Relaxed point defects in Lu2O3 (C2/m)

Each is one defect in a periodic cell, named by the atoms that it adds and removes. Nearby atoms may have rearranged, and its site needn't be the most stable one. Unless it was free, the lattice is the bulk crystal's, which may come from another functional.

One interstitial P atom (Lu30O45P, charge +5), loosely relaxed in r2SCAN:
76
Lattice="5.3652 1.6934 8.2721 1.5123 6.7735 -8.2759 -6.8775 8.4668 0.0038" pbc="T T T"
Lu -2.924 11.918 -7.139
Lu 0.759 8.483 -6.697
O -4.043 13.558 -5.94
O 0.59 10.181 -5.458
O 0.585 6.749 -5.449
O -1.869 11.875 -5.159
O -1.82 8.463 -5.06
Lu 2.555 6.722 -4.283
Lu -4.239 11.806 -4.238
Lu -1.067 6.73 -3.985
Lu -1.085 10.196 -4.019
Lu -1.242 13.434 -3.827
O -3.301 10.185 -3.082
O -3.389 13.542 -3.125
O 3.158 8.462 -2.983
O 0.922 6.629 -2.899
O 0.891 10.24 -2.943
O 0.963 3.342 -2.84
O -1.332 5.007 -2.293
O -1.275 11.908 -2.261
O -1.388 15.33 -2.345
O -1.187 8.456 -2.081
Lu 1.032 8.461 -1.888
Lu 0.898 11.907 -1.626
Lu 0.742 5.014 -1.494
Lu -6.148 10.166 -1.521
Lu -2.311 6.721 -1.112
Lu 4.341 8.46 -1.072
Lu -2.297 10.216 -1.134
Lu -2.457 13.549 -1.06
O -4.395 6.805 -0.347
O -4.363 10.11 -0.311
O 2.445 5.056 -0.181
O -0.032 6.601 -0.051
O 2.199 8.463 -0.075
O 0.003 10.339 -0.118
O 2.446 11.863 -0.15
O -6.81 8.447 -0.008
O 0.02 13.571 -0.006
O 0.03 3.374 0.059
O -2.459 5.076 0.297
O 4.421 6.803 0.279
O 4.435 10.113 0.279
O -2.455 11.854 0.327
O -2.396 8.475 0.694
Lu 0.054 8.486 0.879
Lu -4.841 8.448 0.962
Lu 2.426 3.31 1.142
Lu 2.517 6.679 1.261
Lu 2.554 10.242 1.274
Lu -0.626 11.9 1.399
Lu -0.736 5.066 1.512
Lu 6.123 6.727 1.564
P -2.158 8.492 2.223
O 1.326 1.635 2.34
O 1.232 5.236 2.462
O -1.327 7.239 2.545
O 1.367 8.492 2.484
O -1.348 9.765 2.54
O 1.287 11.742 2.453
O -0.919 13.479 2.835
O -3.446 8.488 3.051
O 3.346 3.397 3.214
O 3.516 6.732 3.185
Lu 1.101 3.463 3.98
Lu 1.271 6.803 4.153
Lu 1.297 10.168 4.153
Lu 4.331 5.062 4.27
Lu -2.71 10.285 4.458
O 2.066 8.486 5.225
O 1.718 5.077 5.345
O -0.638 6.845 5.251
O -0.615 10.212 5.282
O 4.003 3.35 5.989
Lu -0.812 8.477 6.672
Lu 2.925 5.071 7.174

One interstitial P atom (Lu30O45P, charge -2, atomic moments summing to 0.7 μB), loosely relaxed in r2SCAN:
76
Lattice="5.3652 1.6934 8.2721 1.5123 6.7735 -8.2759 -6.8775 8.4668 0.0038" pbc="T T T"
Lu -2.991 11.782 -7.05
Lu 0.664 8.602 -6.526
O -4.188 13.487 -5.836
O 0.574 6.819 -5.304
O 0.573 10.338 -5.298
O -1.815 8.494 -5.101
O -1.912 11.887 -5.138
Lu 2.589 6.766 -4.204
Lu -4.28 11.91 -4.239
Lu -1.164 13.569 -3.962
Lu -1.098 6.738 -3.925
Lu -1.125 10.234 -3.91
O -3.345 10.341 -3.183
O 3.391 8.474 -3.076
O -3.429 13.553 -3.062
O 0.965 3.457 -2.789
O 0.925 6.76 -2.738
O 0.929 10.153 -2.749
O -1.321 5.073 -2.28
O -1.36 8.459 -2.279
O -1.31 11.85 -2.287
O -1.282 15.218 -2.344
O -4.188 8.436 -1.753
Lu -5.925 10.065 -1.73
Lu 0.696 8.464 -1.466
Lu 0.693 5.069 -1.411
Lu 0.708 11.867 -1.433
Lu -2.666 6.843 -1.151
Lu 4.417 8.47 -1.169
Lu -2.635 10.057 -1.109
Lu -2.362 13.515 -1.073
O 2.465 5.089 -0.217
O 2.443 8.477 -0.24
O 2.47 11.825 -0.211
O -4.579 6.621 -0.091
O -4.542 10.282 -0.08
O -0.117 13.397 0.027
O -0.112 3.547 0.114
O 0.091 6.79 0.095
P 6.823 8.458 0.063
O 0.096 10.122 0.074
O 4.407 6.779 0.248
O -2.5 5.138 0.297
O 4.425 10.146 0.325
O -2.494 11.808 0.294
O -2.471 8.412 0.366
Lu 2.419 6.788 1.146
Lu 2.384 3.449 1.223
Lu -4.476 8.449 1.193
Lu 2.402 10.142 1.208
Lu -0.683 8.481 1.527
Lu -0.734 11.794 1.524
Lu -0.789 5.162 1.559
Lu 5.899 6.689 1.783
O 1.298 5.173 2.377
O 1.359 8.462 2.388
O 1.305 11.762 2.401
O 1.242 1.772 2.462
O -1.333 10.113 2.6
O -0.991 6.853 2.887
O 3.735 6.736 3
O -0.962 13.366 2.953
O 3.31 3.452 3.217
O -3.624 8.407 3.193
Lu 1.049 6.716 4.003
Lu 1.102 3.412 4.098
Lu -2.754 10.147 4.193
Lu 1.303 10.161 4.273
Lu 4.236 5.053 4.355
O 2.054 8.262 5.013
O -0.762 10.16 5.055
O 1.949 5.105 5.199
O -0.554 6.699 5.442
O 4.088 3.417 5.983
Lu -0.61 8.531 6.542
Lu 3 5.096 7.225

One interstitial P atom (Lu30O45P, atomic moments summing to 0.8 μB), loosely relaxed in r2SCAN:
76
Lattice="5.3652 1.6934 8.2721 1.5123 6.7735 -8.2759 -6.8775 8.4668 0.0038" pbc="T T T"
O -5.341 15.212 -8.259
Lu -2.913 11.852 -7.118
Lu 0.826 8.508 -6.786
O -3.905 13.572 -6.05
O 0.218 6.903 -5.63
O 0.581 10.129 -5.419
O -1.824 11.848 -5.169
O -2.066 8.539 -5.148
Lu 3.008 6.772 -4.264
Lu -4.188 11.901 -4.225
Lu -1.405 6.78 -4.112
P 0.823 5.436 -3.978
Lu -1.122 10.134 -4.016
Lu -1.046 13.521 -3.991
O 3.529 8.5 -3.112
O -3.401 10.169 -3.133
O -3.178 13.527 -3.144
O 1.005 6.843 -2.981
O 1.013 3.222 -2.772
O 0.955 10.112 -2.839
O -1.335 8.414 -2.349
O -1.282 11.793 -2.312
O -1.293 15.272 -2.309
O -1.438 5.056 -2.225
Lu 0.749 11.809 -1.55
Lu 0.7 8.447 -1.527
Lu -6.159 10.089 -1.484
Lu 0.636 4.97 -1.426
Lu -2.41 10.148 -1.156
Lu -2.426 6.755 -1.144
Lu 4.49 8.459 -1.108
Lu -2.338 13.546 -1.099
O 2.47 5.053 -0.326
O -4.409 6.756 -0.302
O 2.455 8.448 -0.306
O -4.408 10.154 -0.267
O 2.43 11.857 -0.258
O 0.012 3.383 0.002
O 0.04 6.743 -0.018
O 0.029 10.122 -0.022
O -0.041 13.554 -0.028
O -2.41 8.451 0.248
O -2.443 5.066 0.282
O 4.436 6.76 0.311
O 4.423 10.168 0.273
O -2.431 11.829 0.264
Lu 2.45 3.379 1.14
Lu 2.384 6.747 1.096
Lu -4.402 8.454 1.092
Lu 2.401 10.149 1.114
Lu 6.211 6.818 1.527
Lu -0.721 8.49 1.541
Lu -0.713 11.897 1.527
Lu -0.777 5.062 1.591
O 1.361 1.639 2.331
O 1.294 5.015 2.283
O 1.325 8.481 2.289
O 1.321 11.912 2.317
O -0.891 6.785 2.834
O -0.91 10.195 2.828
O -0.943 13.541 2.838
O 3.459 3.401 3.122
O 3.226 6.714 3.141
O -3.318 8.48 3.112
Lu 1.132 3.358 4.015
Lu 1.097 6.743 3.988
Lu 1.101 10.212 3.997
Lu 4.22 5.131 4.275
Lu -2.571 10.212 4.281
O 1.853 8.468 5.129
O 1.869 5.053 5.157
O -0.583 6.738 5.435
O -0.57 10.149 5.434
O 4.044 3.4 5.967
Lu -0.76 8.439 6.722
Lu 2.898 5.058 7.13

One interstitial P atom (Lu30O45P, charge +2, atomic moments summing to 0.7 μB), loosely relaxed in r2SCAN:
76
Lattice="5.3652 1.6934 8.2721 1.5123 6.7735 -8.2759 -6.8775 8.4668 0.0038" pbc="T T T"
Lu -2.916 11.861 -7.172
Lu 0.776 8.453 -6.745
O -3.94 13.51 -5.964
O 0.595 6.709 -5.528
O 0.604 10.107 -5.42
O -1.719 11.825 -5.178
O -1.859 8.407 -5.15
Lu 2.674 6.72 -4.256
P 0.781 4.405 -4.175
Lu -3.665 11.82 -4.211
Lu -1.027 6.705 -4.053
Lu -1.031 10.052 -3.972
Lu -1.043 13.612 -3.981
O 3.456 8.437 -3.141
O -3.309 10.082 -3.103
O -3.23 13.598 -3.13
O 1.078 3.427 -2.938
O 0.994 6.758 -2.786
O 0.926 10.105 -2.825
O -1.412 5.088 -2.304
O -1.306 8.362 -2.345
O -1.321 11.823 -2.328
O -1.208 15.299 -2.309
Lu 0.752 11.833 -1.552
Lu 0.73 8.45 -1.497
Lu -6.198 10.175 -1.493
Lu 0.602 5.183 -1.336
Lu -2.494 6.789 -1.182
Lu 4.456 8.471 -1.168
Lu -2.377 10.169 -1.101
Lu -2.352 13.566 -1.098
O 2.463 5.093 -0.316
O 2.462 8.485 -0.256
O -4.421 10.172 -0.307
O -4.47 6.799 -0.219
O 2.439 11.846 -0.242
O -6.856 8.53 -0.076
O -0.012 3.408 -0.022
O -0.035 10.187 0
O 0.022 13.52 0.005
O 0.055 6.78 0.064
O -2.428 8.454 0.241
O 4.446 10.163 0.246
O -2.435 5.115 0.255
O 4.453 6.795 0.302
O -2.44 11.872 0.305
Lu 2.389 3.394 1.094
Lu 2.4 6.788 1.121
Lu -4.39 8.501 1.157
Lu 2.467 10.153 1.164
Lu -0.52 15.33 1.246
Lu -0.743 8.507 1.545
Lu -0.661 11.844 1.476
Lu -0.815 5.088 1.638
O 1.314 1.656 2.304
O 1.292 5.064 2.321
O 1.301 8.534 2.331
O 1.359 11.926 2.378
O -0.911 6.826 2.847
O -0.937 10.22 2.817
O -1.075 13.608 2.873
O 3.338 3.347 3.089
O -3.362 8.49 3.108
O 3.235 6.834 3.175
Lu 1.056 3.3 3.995
Lu 1.039 6.822 3.984
Lu 1.11 10.194 3.998
Lu 3.721 5.051 4.237
Lu -2.631 10.196 4.238
O 1.771 5.064 5.168
O 1.561 8.496 5.301
O -0.62 6.724 5.415
O -0.598 10.318 5.368
O 4.015 3.481 5.916
Lu -0.573 8.529 6.53
Lu 2.917 5.091 7.178

One interstitial P atom (Lu30O45P, charge +4, atomic moments summing to 0.8 μB), loosely relaxed in r2SCAN:
76
Lattice="5.3652 1.6934 8.2721 1.5123 6.7735 -8.2759 -6.8775 8.4668 0.0038" pbc="T T T"
Lu -2.964 11.925 -7.156
Lu 0.604 8.505 -6.598
O -4.116 13.547 -5.963
O 0.616 6.725 -5.437
O 0.614 10.291 -5.445
O -1.579 8.497 -5.267
O -1.931 12.003 -5.119
Lu -4.241 11.846 -4.252
Lu 2.541 6.748 -4.234
Lu -1.08 6.758 -4.033
Lu -1.091 10.213 -4.047
Lu -1.208 13.468 -3.686
O -3.327 10.168 -3.171
O -3.452 13.554 -3.068
O 3.083 8.453 -2.979
O 0.871 6.706 -2.888
O 0.88 10.253 -2.902
O 0.943 3.365 -2.841
O -1.365 15.312 -2.435
O -1.327 5.076 -2.295
O -1.276 8.49 -2.157
O -1.324 11.872 -2.243
Lu 0.936 8.483 -1.729
Lu 0.764 5.064 -1.554
Lu -6.209 10.189 -1.519
Lu 0.803 11.878 -1.537
Lu -2.369 6.752 -1.2
Lu 4.388 8.482 -1.185
Lu -2.387 10.192 -1.185
Lu -2.491 13.521 -1.025
O -4.432 6.831 -0.37
O -4.396 10.102 -0.307
O 2.415 5.03 -0.176
O 2.372 8.52 -0.152
O 2.493 11.905 -0.247
O 0.031 10.253 -0.078
O -0.036 3.392 -0.013
O 0.093 6.772 -0.003
O -0.007 13.567 -0.035
O -0.031 16.912 -0.031
O 4.413 6.799 0.208
O 4.47 10.159 0.19
O -2.435 5.167 0.323
O -2.444 11.812 0.314
O -2.435 8.284 0.684
Lu -5.007 8.487 0.954
Lu 2.454 3.311 1.172
Lu 2.468 6.762 1.166
Lu -0.237 8.611 1.238
Lu 2.563 10.241 1.17
Lu -0.585 5.035 1.394
Lu -0.663 11.835 1.503
Lu 6.026 6.698 1.59
P -2.712 7.382 1.937
O 1.263 1.661 2.338
O 1.398 11.847 2.347
O 1.307 5.212 2.435
O -1.354 6.966 2.542
O 1.449 8.462 2.451
O -0.892 10.062 2.747
O -0.92 13.453 2.86
O -3.398 8.309 2.996
O 3.582 6.738 3.099
O 3.398 3.325 3.16
Lu 1.112 3.424 4.027
Lu 1.118 10.177 4.041
Lu 1.308 6.779 4.128
Lu -2.482 10.187 4.23
Lu 4.269 5.028 4.26
O 2.046 8.529 5.126
O 1.946 5.069 5.218
O -0.595 6.792 5.29
O -0.553 10.186 5.413
O 4.034 3.313 5.883
Lu -0.837 8.462 6.71
Lu 2.984 5.114 7.159

One interstitial Co atom (CoLu30O45, charge +3), loosely relaxed in r2SCAN:
76
Lattice="5.3652 1.6934 8.2721 1.5123 6.7735 -8.2759 -6.8775 8.4668 0.0038" pbc="T T T"
Lu -3.211 11.783 -7.234
Lu 0.731 8.505 -6.701
O -4.089 13.556 -5.979
O 0.6 10.239 -5.464
O 0.592 6.79 -5.441
O -1.901 12.091 -5.298
O -1.814 8.507 -5.184
Lu 2.608 6.758 -4.272
Lu -4.274 11.888 -4.254
Lu -1.106 10.238 -4.09
Lu -1.089 6.809 -4.025
Lu -1.114 13.562 -3.819
O 3.471 8.438 -3.194
O -3.358 10.213 -3.2
O -3.46 13.561 -3.095
O 0.926 3.4 -2.864
O 0.931 6.788 -2.873
O 0.926 10.165 -2.888
O -1.297 15.251 -2.351
O -1.341 8.476 -2.263
O -1.318 11.862 -2.344
O -1.34 5.118 -2.24
Lu 0.767 5.102 -1.573
Lu 0.753 8.477 -1.575
Lu 0.75 11.842 -1.566
Lu -6.185 10.189 -1.545
Lu -2.414 6.795 -1.181
Lu 4.442 8.49 -1.189
Lu -2.39 10.168 -1.177
Lu -2.466 13.557 -1.104
O 2.446 8.501 -0.275
O -4.398 10.187 -0.334
O 2.492 11.847 -0.311
O 2.43 5.077 -0.23
O -4.443 6.782 -0.242
O -0.061 10.165 -0.062
O -0.075 3.418 -0.049
O 0.085 6.797 -0.005
O -6.811 8.491 0.011
O 0.06 13.53 -0.009
O 4.435 6.799 0.219
O 4.459 10.159 0.236
O -2.43 11.857 0.237
O -2.502 5.31 0.501
O -2.503 8.276 0.498
Lu -4.723 8.565 1.028
Lu 2.482 3.383 1.14
Lu 2.449 6.8 1.133
Lu 2.496 10.173 1.138
Lu -0.555 5.053 1.431
Lu -0.56 8.538 1.433
Lu 6.094 6.785 1.545
Lu -0.765 11.84 1.551
Co -2.848 6.792 1.781
O 1.323 1.733 2.306
O 1.33 11.835 2.312
O 1.372 5.139 2.387
O 1.381 8.456 2.373
O -1.214 6.796 2.663
O -0.919 10.123 2.82
O -0.926 13.543 2.827
O -3.421 8.26 2.981
O 3.514 3.372 3.084
O 3.506 6.793 3.14
Lu 1.141 3.403 4.022
Lu 1.129 10.184 4.019
Lu 1.277 6.775 4.076
Lu 4.265 5.063 4.242
Lu -2.616 10.133 4.206
O 1.984 5.071 5.174
O 1.926 8.509 5.168
O -0.546 6.773 5.352
O -0.577 10.196 5.41
O 4.028 3.391 5.929
Lu -0.755 8.487 6.698
Lu 3.003 5.097 7.146

One interstitial Co atom (CoLu30O45, charge +1, atomic moments summing to 2 μB), relaxed in r2SCAN:
76
Lattice="5.3652 1.6934 8.2721 1.5123 6.7735 -8.2759 -6.8775 8.4668 0.0038" pbc="T T T"
Lu -3.123 11.801 -7.185
Lu 0.75 8.489 -6.721
O -4.117 13.546 -5.938
O 0.571 6.798 -5.43
O 0.577 10.202 -5.445
O -1.88 8.488 -5.166
O -1.937 11.945 -5.206
Lu 2.62 6.758 -4.266
Lu -4.258 11.864 -4.248
Lu -1.142 10.206 -4.055
Lu -1.124 6.786 -4.026
Lu -1.123 13.551 -3.898
O 3.429 8.455 -3.153
O -3.414 10.171 -3.15
O -3.469 13.547 -3.093
O 0.922 3.385 -2.852
O 0.928 6.773 -2.861
O 0.921 10.168 -2.863
O -1.332 5.097 -2.294
O -1.338 8.46 -2.304
O -1.338 11.855 -2.326
O -1.335 15.238 -2.333
Lu 0.747 5.085 -1.56
Lu 0.737 8.466 -1.567
Lu -6.189 10.172 -1.538
Lu 0.714 11.834 -1.529
Lu -2.441 6.776 -1.176
Lu 4.432 8.479 -1.172
Lu -2.415 10.141 -1.137
Lu -2.456 13.54 -1.117
O -4.452 6.772 -0.262
O 2.439 8.482 -0.277
O -4.436 10.188 -0.305
O 2.451 11.826 -0.29
O 2.436 5.069 -0.25
O -0.043 3.4 -0.024
O 0.074 6.778 -0.003
O -6.835 8.478 0.032
O -0.039 10.151 -0.028
O 0.034 13.529 0.035
O 4.427 6.783 0.23
O -2.487 5.139 0.342
O -2.489 8.418 0.336
O 4.437 10.156 0.25
O -2.447 11.846 0.259
Lu 2.441 3.382 1.144
Lu 2.43 6.782 1.13
Lu -4.638 8.524 1.078
Lu 2.451 10.156 1.142
Lu -0.629 5.061 1.477
Lu -0.631 8.488 1.473
Lu 6.077 6.769 1.58
Lu -0.765 11.832 1.556
Co -2.726 6.777 1.701
O 1.309 1.722 2.318
O 1.368 8.462 2.341
O 1.307 11.825 2.323
O 1.367 5.094 2.35
O -0.976 6.777 2.829
O -0.935 10.119 2.836
O -0.949 13.518 2.852
O 3.472 3.365 3.108
O 3.511 6.778 3.093
O -3.451 8.382 3.067
Lu 1.122 3.395 4.025
Lu 1.12 6.77 4.033
Lu 1.116 10.166 4.024
Lu -2.647 10.122 4.221
Lu 4.226 5.069 4.254
O 1.92 8.467 5.134
O 1.94 5.09 5.152
O -0.574 6.773 5.448
O -0.587 10.163 5.432
O 4.014 3.384 5.94
Lu -0.808 8.477 6.753
Lu 2.96 5.102 7.156

One interstitial Co atom (CoLu30O45, charge -1), loosely relaxed in r2SCAN:
76
Lattice="5.3652 1.6934 8.2721 1.5123 6.7735 -8.2759 -6.8775 8.4668 0.0038" pbc="T T T"
Lu -3.023 11.765 -7.341
Lu 0.854 8.453 -6.78
O -4.201 13.892 -5.857
O 0.458 6.824 -5.434
O 0.694 10.026 -5.385
Co -2.606 13.039 -5.433
O -1.167 11.87 -5.294
O -1.955 8.531 -5.119
Lu 2.423 6.804 -4.163
Lu -4.41 11.84 -4.219
Lu -1.19 6.821 -4.002
Lu -1.037 10.17 -4.026
Lu -0.763 13.598 -3.949
O 3.498 8.406 -3.159
O -3.512 10.229 -3.112
O 0.745 3.301 -2.839
O 0.76 6.899 -2.811
O 0.95 10.151 -2.793
O -4.067 13.559 -2.837
O -1.323 5.086 -2.357
O -1.353 11.939 -2.356
O -1.387 8.541 -2.331
O -1.354 15.137 -2.346
Lu 0.769 5.08 -1.602
Lu -6.171 10.116 -1.509
Lu 0.689 11.816 -1.49
Lu 0.593 8.497 -1.401
Lu -2.453 10.185 -1.153
Lu -2.596 13.541 -1.221
Lu -2.399 6.765 -1.121
Lu 4.441 8.439 -1.128
O 2.481 11.712 -0.367
O -4.424 6.832 -0.294
O 2.421 8.451 -0.289
O 2.352 5.056 -0.179
O -4.442 10.131 -0.243
O 6.738 8.416 -0.06
O -0.034 3.319 -0.01
O -0.038 6.784 0.04
O -0.093 10.217 -0.002
O 0.143 13.568 0.087
O -2.447 5.032 0.193
O 4.365 6.71 0.239
O -2.381 8.491 0.208
O -2.471 11.901 0.24
O 4.445 10.111 0.305
Lu 2.317 6.768 1.136
Lu 2.399 3.369 1.162
Lu -4.323 8.45 1.225
Lu 2.445 10.136 1.163
Lu 6.055 6.834 1.541
Lu -0.732 11.901 1.509
Lu -0.832 5.065 1.648
Lu -0.838 8.529 1.684
O 1.324 8.538 2.307
O 1.346 11.828 2.263
O 1.395 1.624 2.356
O 1.308 5.015 2.363
O -0.969 13.587 2.818
O -0.645 6.822 2.932
O -0.855 10.309 2.903
O -2.888 8.5 2.95
O 3.466 3.364 3.112
O 3.418 6.79 3.095
Lu 1.15 3.36 4.043
Lu 1.152 10.191 4.017
Lu 1.24 6.764 4.068
Lu 4.196 5.083 4.24
Lu -2.598 10.179 4.271
O 2.014 5.034 5.133
O 1.977 8.502 5.137
O -0.576 10.111 5.456
O -0.405 6.761 5.569
O 4.018 3.307 5.97
Lu -0.817 8.482 6.816
Lu 3.011 5.025 7.14

One interstitial Co atom (CoLu30O45, atomic moments summing to 1 μB), loosely relaxed in r2SCAN:
76
Lattice="5.3652 1.6934 8.2721 1.5123 6.7735 -8.2759 -6.8775 8.4668 0.0038" pbc="T T T"
Lu -2.913 11.852 -7.143
Lu 0.798 8.423 -6.735
O -3.929 13.542 -6.021
O 0.569 6.721 -5.423
O 0.59 10.113 -5.423
O -1.933 8.475 -5.165
O -1.844 11.836 -5.166
Lu 2.771 6.755 -4.262
Lu -4.113 11.87 -4.249
Co 0.767 5.08 -4.136
Lu -1.237 6.753 -4.036
Lu -1.099 10.134 -4.009
Lu -1.081 13.546 -4.011
O -3.241 13.546 -3.154
O 3.455 8.473 -3.112
O -3.409 10.15 -3.116
O 0.973 3.436 -2.856
O 0.977 6.719 -2.851
O 0.945 10.138 -2.842
O -1.413 5.075 -2.264
O -1.314 8.433 -2.332
O -1.301 11.819 -2.316
O -1.291 15.278 -2.31
Lu 0.748 8.427 -1.564
Lu -6.14 10.2 -1.551
Lu 0.735 11.834 -1.531
Lu 0.651 5.077 -1.447
Lu -2.428 6.771 -1.139
Lu 4.475 8.468 -1.133
Lu -2.393 10.163 -1.134
Lu -2.374 13.549 -1.118
O 2.465 5.072 -0.306
O -4.418 6.767 -0.29
O 2.455 8.467 -0.284
O -4.415 10.163 -0.29
O 2.453 11.852 -0.269
O 0 3.366 0.01
O 0.031 6.777 0.018
O -6.853 8.477 -0.012
O 0.012 10.163 -0.001
O -0.012 13.542 -0.024
O -2.434 5.08 0.278
O 4.435 6.779 0.294
O -2.431 8.465 0.26
O 4.437 10.152 0.28
O -2.435 11.851 0.277
Lu 2.42 3.383 1.118
Lu 2.394 6.768 1.109
Lu -4.426 8.469 1.118
Lu 2.415 10.156 1.125
Lu -0.633 15.237 1.447
Lu -0.713 8.486 1.522
Lu -0.722 11.886 1.55
Lu -0.76 5.053 1.586
O 1.345 1.665 2.314
O 1.306 5.04 2.299
O 1.323 8.501 2.309
O 1.338 11.884 2.325
O -0.904 6.786 2.833
O -0.926 10.181 2.835
O -0.951 13.591 2.848
O 3.431 3.376 3.104
O 3.266 6.768 3.139
O -3.39 8.481 3.125
Lu 1.121 3.36 4.011
Lu 1.103 6.769 4
Lu 1.12 10.184 4.005
Lu 4.127 5.094 4.246
Lu -2.611 10.184 4.257
O 1.897 5.062 5.143
O 1.884 8.479 5.146
O -0.584 6.762 5.434
O -0.568 10.195 5.419
O 4.042 3.409 5.947
Lu -0.744 8.485 6.695
Lu 2.933 5.07 7.147

One interstitial Co atom (CoLu30O45, charge +2, atomic moments summing to 1 μB), loosely relaxed in r2SCAN:
76
Lattice="5.3652 1.6934 8.2721 1.5123 6.7735 -8.2759 -6.8775 8.4668 0.0038" pbc="T T T"
Lu -3.17 11.829 -7.218
Lu 0.75 8.502 -6.713
O -4.114 13.558 -5.96
O 0.578 6.8 -5.439
O 0.609 10.223 -5.449
O -1.853 12.069 -5.289
O -1.828 8.524 -5.177
Lu 2.603 6.756 -4.269
Lu -4.276 11.891 -4.248
Lu -1.11 10.246 -4.078
Lu -1.117 6.803 -4.04
Lu -1.059 13.56 -3.848
O 3.466 8.441 -3.196
O -3.37 10.213 -3.183
O -3.468 13.558 -3.101
O 0.919 3.4 -2.861
O 0.922 6.79 -2.871
O 0.926 10.17 -2.873
O -1.333 15.247 -2.367
O -1.344 5.117 -2.258
O -1.353 8.467 -2.274
O -1.317 11.864 -2.341
Lu 0.756 5.102 -1.567
Lu 0.733 8.476 -1.564
Lu -6.192 10.189 -1.542
Lu 0.742 11.841 -1.534
Lu -2.462 6.788 -1.207
Lu 4.435 8.498 -1.193
Lu -2.39 10.152 -1.158
Lu -2.464 13.548 -1.125
O 2.439 5.066 -0.253
O -4.476 6.784 -0.311
O 2.449 8.513 -0.294
O -4.406 10.169 -0.33
O 2.488 11.865 -0.295
O -0.062 10.162 -0.05
O -0.064 3.419 -0.043
O 0.123 6.791 0.017
O -6.835 8.493 0.018
O 0.039 13.537 0.022
O 4.43 6.797 0.204
O 4.458 10.17 0.24
O -2.433 11.851 0.24
O -2.492 8.291 0.444
O -2.489 5.292 0.451
Lu -4.681 8.524 1.041
Lu 2.469 3.376 1.137
Lu 2.44 6.797 1.112
Lu 2.49 10.18 1.14
Lu -0.573 5.069 1.472
Lu -0.579 8.51 1.47
Lu -0.758 11.849 1.549
Lu 6.07 6.781 1.561
Co -2.771 6.79 1.766
O 1.331 1.71 2.305
O 1.404 5.088 2.35
O 1.407 8.499 2.331
O 1.331 11.859 2.318
O -0.949 6.792 2.808
O -0.909 10.132 2.824
O -0.941 13.537 2.84
O -3.37 8.277 2.983
O 3.51 3.361 3.086
O 3.506 6.791 3.102
Lu 1.14 3.398 4.023
Lu 1.161 6.776 4.022
Lu 1.128 10.192 4.019
Lu 4.234 5.07 4.235
Lu -2.625 10.121 4.194
O 1.928 8.49 5.108
O 1.957 5.092 5.153
O -0.544 6.78 5.443
O -0.59 10.194 5.411
O 4.014 3.402 5.93
Lu -0.815 8.501 6.722
Lu 2.988 5.112 7.147

One interstitial Co atom (CoLu30O45, charge +4, atomic moments summing to 1 μB), loosely relaxed in r2SCAN:
76
Lattice="5.3652 1.6934 8.2721 1.5123 6.7735 -8.2759 -6.8775 8.4668 0.0038" pbc="T T T"
Lu -3.25 11.796 -7.251
Lu 0.725 8.503 -6.699
O -4.085 13.557 -5.993
O 0.595 10.25 -5.473
O 0.592 6.785 -5.444
O -1.906 12.124 -5.287
O -1.805 8.51 -5.187
Lu 2.594 6.761 -4.268
Lu -4.286 11.891 -4.251
Lu -1.095 10.232 -4.091
Lu -1.088 6.812 -4.031
Lu -1.102 13.562 -3.768
O 3.473 8.432 -3.2
O -3.348 10.226 -3.216
O -3.462 13.562 -3.097
O 0.919 3.403 -2.867
O 0.921 6.785 -2.877
O 0.92 10.161 -2.894
O -1.302 15.255 -2.357
O -1.309 11.865 -2.345
O -1.355 5.117 -2.21
O -1.351 8.478 -2.238
Lu 0.768 5.102 -1.574
Lu 0.758 8.473 -1.579
Lu 0.764 11.835 -1.561
Lu -6.185 10.192 -1.547
Lu -2.413 6.796 -1.193
Lu 4.43 8.485 -1.187
Lu -2.386 10.193 -1.207
Lu -2.478 13.558 -1.098
O -4.452 6.784 -0.277
O 2.439 8.505 -0.266
O -4.383 10.165 -0.341
O 2.518 11.871 -0.311
O 2.422 5.07 -0.22
O -0.086 3.417 -0.054
O -0.066 10.167 -0.068
O 0.092 6.795 0
O -6.819 8.492 0.003
O 0.058 13.529 -0.015
O 4.43 6.797 0.217
O 4.46 10.153 0.233
O -2.431 11.855 0.23
O -2.508 5.388 0.584
O -2.51 8.213 0.569
Lu -4.762 8.555 1.013
Lu 2.488 3.369 1.138
Lu 2.451 6.8 1.136
Lu 2.505 10.182 1.137
Lu -0.512 5.038 1.416
Lu -0.518 8.553 1.412
Lu 6.087 6.79 1.536
Lu -0.774 11.838 1.553
Co -2.851 6.797 1.816
O 1.325 1.723 2.302
O 1.331 11.843 2.305
O 1.374 5.146 2.402
O 1.384 8.451 2.386
O -1.221 6.796 2.658
O -0.929 10.108 2.81
O -0.921 13.549 2.819
O -3.429 8.217 2.981
O 3.525 3.37 3.07
O 3.511 6.792 3.148
Lu 1.138 3.398 4.02
Lu 1.127 10.189 4.017
Lu 1.303 6.774 4.091
Lu 4.271 5.055 4.227
Lu -2.608 10.154 4.221
O 1.99 5.055 5.174
O 1.927 8.521 5.169
O -0.541 6.768 5.343
O -0.579 10.205 5.403
O 4.029 3.376 5.919
Lu -0.76 8.492 6.684
Lu 3.016 5.065 7.12
